Relaxed structures from a DFT study of these cases:
- the reaction HfI3* + F* + HI(g) → HfI4* + HF(g) at a top Hf atom (originally bonded to 5 F and 1 O) on amorphous HfO2 with 6.7 F per nm²
- the reaction HfI4* → Hf vacancy + HfI4(g) at a top Hf atom (originally bonded to 5 F and 1 O) on amorphous HfO2 with 6.7 F per nm²
- the reaction Hf* + 4 F* → Hf vacancy + HfF4(g) at a top Hf atom (originally bonded to 5 F and 1 O) on amorphous HfO2 with 6.7 F per nm²
- the reaction Hf* + 4 F* + 4 HI(g) → Hf vacancy + HfI4(g) + 4 HF(g) at a top Hf atom (originally bonded to 5 F and 1 O) on amorphous HfO2 with 6.7 F per nm²
- the reaction HfI3* + F* + SiI4(g) → HfI4* + SiFI3(g) at a top Hf atom (originally bonded to 5 F and 1 O) on amorphous HfO2 with 6.7 F per nm²
- the reaction Hf* + 4 F* + 4 SiI4(g) → Hf vacancy + HfI4(g) + 4 SiFI3(g) at a top Hf atom (originally bonded to 5 F and 1 O) on amorphous HfO2 with 6.7 F per nm²
- a top Hf atom (originally bonded to 5 F and 1 O) carrying 3 I (the surface has 3 F fewer) on amorphous HfO2 with 6.7 F per nm²
- a top Hf atom (originally bonded to 5 F and 1 O) carrying 4 I (the surface has 4 F fewer) on amorphous HfO2 with 6.7 F per nm²

They can include metastable forms and reference structures, such as a clean host or a free molecule. Learned potentials proposed many of the starting structures, and made any amorphous part.

A slab (F4H6Hf28I4O55), relaxed in r2SCAN+rVV10 with the first 49 atoms held:
97
Lattice="11.0452 0 0 -0.3012 10.8186 0 0 0 32.5" pbc="T T F"
H 3.936 6.808 6
O 4.147 7.473 6.655
H 0.503 1.544 7.021
H 2.618 3.776 7.005
O 1.034 0.885 7.479
O 1.971 3.436 7.627
H 6.892 8.544 7.691
O 1.544 9.102 7.869
O 9.528 8.735 8.066
Hf 3.057 7.979 8.209
H 4.377 10.627 8.22
O 2.018 6.307 8.3
O 4.565 9.685 8.312
O 6.901 8.257 8.61
Hf -0.088 9.996 8.559
O 10.165 4.413 8.75
Hf 2.333 1.742 8.914
O 4.261 1.958 8.916
Hf 1.026 4.792 8.981
H 6.879 6.044 8.958
O 9.872 0.572 9.287
O 6.962 5.309 9.578
O 7.571 2.533 9.751
Hf 8.725 8.243 9.782
O 1.72 0.124 9.932
Hf 5.617 9.168 10.042
O 1.548 3.061 10.13
Hf 8.717 4.309 10.109
O 3.958 7.954 10.117
Hf 5.618 2.347 10.356
O 9.403 6.454 10.389
O 10.53 9.066 10.431
O 5.564 0.263 10.567
Hf 8.797 1.012 10.78
O 7.66 9.826 10.836
O 0.983 5.385 10.872
O 5.046 4.194 10.951
O 6.887 7.56 10.973
O 9.74 2.813 11.216
Hf 6.206 5.764 11.69
O 1.466 8.172 11.661
Hf 0.733 10.249 11.7
Hf -0.152 6.857 11.828
Hf 0.517 3.438 11.92
O 7.726 4.499 11.956
O 4.279 2.079 12.061
O 6.846 1.814 12.203
Hf 3.387 7.977 12.179
O 5.192 9.052 12.168
O 9.935 0.184 12.266
O 0.981 1.497 12.352
O 4.17 6.132 12.355
Hf 5.191 0.323 12.648
O 10.296 5.049 12.595
O 2.762 10.182 12.569
Hf 7.395 8.704 12.745
Hf 4.043 3.949 12.809
O 9.402 8.1 12.793
O 2.066 4.095 13.221
O 6.785 6.862 13.444
O 6.715 10.46 13.503
Hf 7.397 3.186 13.61
O 5.774 4.364 13.604
O 0.4 9.911 13.714
Hf 10.712 1.051 13.986
O 0.388 6.879 13.953
O -0.087 3.134 14.184
O 8.789 1.755 14.346
O 2.966 8.098 14.256
O 4.441 0.1 14.525
Hf 10.285 5.152 14.572
O 8.316 4.729 14.742
Hf 2.221 10.061 14.734
O 3.777 2.816 14.756
Hf 10.133 8.611 14.763
O 6.39 1.876 14.91
O 7.911 8.711 14.862
O 1.503 1.188 15.053
Hf 1.826 3.225 15.105
Hf 7.819 0.194 15.183
Hf 7.463 6.612 15.277
O 9.537 10.524 15.371
Hf 1.9 6.839 15.476
O 9.451 6.819 15.619
O 0.874 4.998 15.733
O 3.464 5.5 15.663
O 0.945 8.671 15.826
Hf 4.727 1.51 15.935
F 6.351 5.208 16.333
F 3.06 10.799 16.616
F 6.468 0.275 16.751
F 5.275 3.195 17.077
I 5.614 7.971 17.083
Hf 4.497 5.14 17.282
I 2.405 2.916 17.955
I 2.24 6.85 18.357
I 5.436 5.059 19.915

A slab (F4H6Hf28I4O55), relaxed in r2SCAN+rVV10 with the first 49 atoms held:
97
Lattice="11.0452 0 0 -0.3012 10.8186 0 0 0 32.5" pbc="T T F"
H 3.936 6.808 6
O 4.147 7.473 6.655
H 0.503 1.544 7.021
H 2.618 3.776 7.005
O 1.034 0.885 7.479
O 1.971 3.436 7.627
H 6.892 8.544 7.691
O 1.544 9.102 7.869
O 9.528 8.735 8.066
Hf 3.057 7.979 8.209
H 4.377 10.627 8.22
O 2.018 6.307 8.3
O 4.565 9.685 8.312
O 6.901 8.257 8.61
Hf -0.088 9.996 8.559
O 10.165 4.413 8.75
Hf 2.333 1.742 8.914
O 4.261 1.958 8.916
Hf 1.026 4.792 8.981
H 6.879 6.044 8.958
O 9.872 0.572 9.287
O 6.962 5.309 9.578
O 7.571 2.533 9.751
Hf 8.725 8.243 9.782
O 1.72 0.124 9.932
Hf 5.617 9.168 10.042
O 1.548 3.061 10.13
Hf 8.717 4.309 10.109
O 3.958 7.954 10.117
Hf 5.618 2.347 10.356
O 9.403 6.454 10.389
O 10.53 9.066 10.431
O 5.564 0.263 10.567
Hf 8.797 1.012 10.78
O 7.66 9.826 10.836
O 0.983 5.385 10.872
O 5.046 4.194 10.951
O 6.887 7.56 10.973
O 9.74 2.813 11.216
Hf 6.206 5.764 11.69
O 1.466 8.172 11.661
Hf 0.733 10.249 11.7
Hf -0.152 6.857 11.828
Hf 0.517 3.438 11.92
O 7.726 4.499 11.956
O 4.279 2.079 12.061
O 6.846 1.814 12.203
Hf 3.387 7.977 12.179
O 5.192 9.052 12.168
O 9.95 0.201 12.27
O 0.985 1.507 12.354
O 4.171 6.132 12.364
Hf 5.203 0.328 12.647
O 10.284 5.039 12.597
O 2.76 10.186 12.576
Hf 7.392 8.694 12.732
Hf 4.037 3.938 12.804
O 9.401 8.119 12.802
O 2.065 4.122 13.248
O 6.818 6.864 13.417
O 6.731 10.462 13.483
Hf 7.392 3.185 13.61
O 5.769 4.34 13.582
O 0.405 9.906 13.729
O 0.388 6.864 13.916
Hf 10.744 1.075 14.005
O -0.058 3.153 14.229
O 2.938 8.068 14.22
O 8.804 1.782 14.353
O 4.439 0.086 14.522
Hf 10.228 5.147 14.584
Hf 2.219 10.089 14.735
O 3.81 2.802 14.76
O 8.235 4.762 14.825
Hf 10.114 8.621 14.762
O 6.383 1.847 14.898
O 7.853 8.703 14.888
O 1.552 1.202 15.038
Hf 7.813 0.201 15.166
Hf 1.863 3.342 15.173
Hf 7.463 6.667 15.303
Hf 1.852 6.868 15.415
O 9.529 10.521 15.359
F 5.515 6.076 15.643
O 9.476 6.844 15.591
O 0.727 5.05 15.828
O 3.128 5.164 15.774
Hf 4.704 1.483 15.931
O 0.915 8.609 15.865
F 3.062 10.693 16.596
F 6.408 0.087 16.653
F 3.318 7.391 16.883
Hf 4.299 5.592 17.264
I 6.239 3.457 17.76
I 2.593 2.671 17.931
I 6.755 7.375 18.064
I 3.337 5.989 19.815

A slab (F4H6Hf28I4O55), relaxed in r2SCAN+rVV10 with the first 49 atoms held:
97
Lattice="11.0452 0 0 -0.3012 10.8186 0 0 0 32.5" pbc="T T F"
H 3.936 6.808 6
O 4.147 7.473 6.655
H 0.503 1.544 7.021
H 2.618 3.776 7.005
O 1.034 0.885 7.479
O 1.971 3.436 7.627
H 6.892 8.544 7.691
O 1.544 9.102 7.869
O 9.528 8.735 8.066
Hf 3.057 7.979 8.209
H 4.377 10.627 8.22
O 2.018 6.307 8.3
O 4.565 9.685 8.312
O 6.901 8.257 8.61
Hf -0.088 9.996 8.559
O 10.165 4.413 8.75
Hf 2.333 1.742 8.914
O 4.261 1.958 8.916
Hf 1.026 4.792 8.981
H 6.879 6.044 8.958
O 9.872 0.572 9.287
O 6.962 5.309 9.578
O 7.571 2.533 9.751
Hf 8.725 8.243 9.782
O 1.72 0.124 9.932
Hf 5.617 9.168 10.042
O 1.548 3.061 10.13
Hf 8.717 4.309 10.109
O 3.958 7.954 10.117
Hf 5.618 2.347 10.356
O 9.403 6.454 10.389
O 10.53 9.066 10.431
O 5.564 0.263 10.567
Hf 8.797 1.012 10.78
O 7.66 9.826 10.836
O 0.983 5.385 10.872
O 5.046 4.194 10.951
O 6.887 7.56 10.973
O 9.74 2.813 11.216
Hf 6.206 5.764 11.69
O 1.466 8.172 11.661
Hf 0.733 10.249 11.7
Hf -0.152 6.857 11.828
Hf 0.517 3.438 11.92
O 7.726 4.499 11.956
O 4.279 2.079 12.061
O 6.846 1.814 12.203
Hf 3.387 7.977 12.179
O 5.192 9.052 12.168
O 9.959 0.197 12.258
O 0.993 1.508 12.35
O 4.169 6.133 12.36
Hf 5.193 0.321 12.641
O 10.279 5.042 12.588
O 2.771 10.178 12.586
Hf 7.381 8.683 12.75
Hf 4.035 3.944 12.799
O 9.395 8.12 12.808
O 2.062 4.138 13.237
O 6.807 6.851 13.413
O 6.718 10.458 13.504
Hf 7.401 3.188 13.6
O 5.768 4.338 13.593
O 0.411 9.92 13.72
O 0.416 6.855 13.917
Hf 10.738 1.07 13.991
O -0.062 3.15 14.205
O 8.803 1.773 14.335
O 2.969 8.067 14.255
O 4.442 0.142 14.524
Hf 10.256 5.153 14.573
O 3.784 2.814 14.723
Hf 2.222 10.097 14.738
O 8.261 4.747 14.807
Hf 10.128 8.625 14.76
O 6.421 1.886 14.948
O 7.828 8.68 14.927
O 1.537 1.205 15.034
Hf 1.849 3.327 15.146
Hf 7.807 0.212 15.179
Hf 7.498 6.625 15.301
O 9.517 10.519 15.349
Hf 1.884 6.85 15.446
O 9.506 6.839 15.564
F 5.53 6.148 15.746
O 0.756 5.032 15.814
O 3.192 5.227 15.819
O 0.903 8.64 15.823
Hf 4.717 1.55 15.922
F 3.067 10.772 16.597
F 6.412 0.159 16.703
F 5.454 3.439 16.878
Hf 4.501 5.188 17.297
I 2.521 2.699 17.909
I 3.178 7.684 17.946
I 7.266 6.428 18.166
I 4.547 4.794 20.112
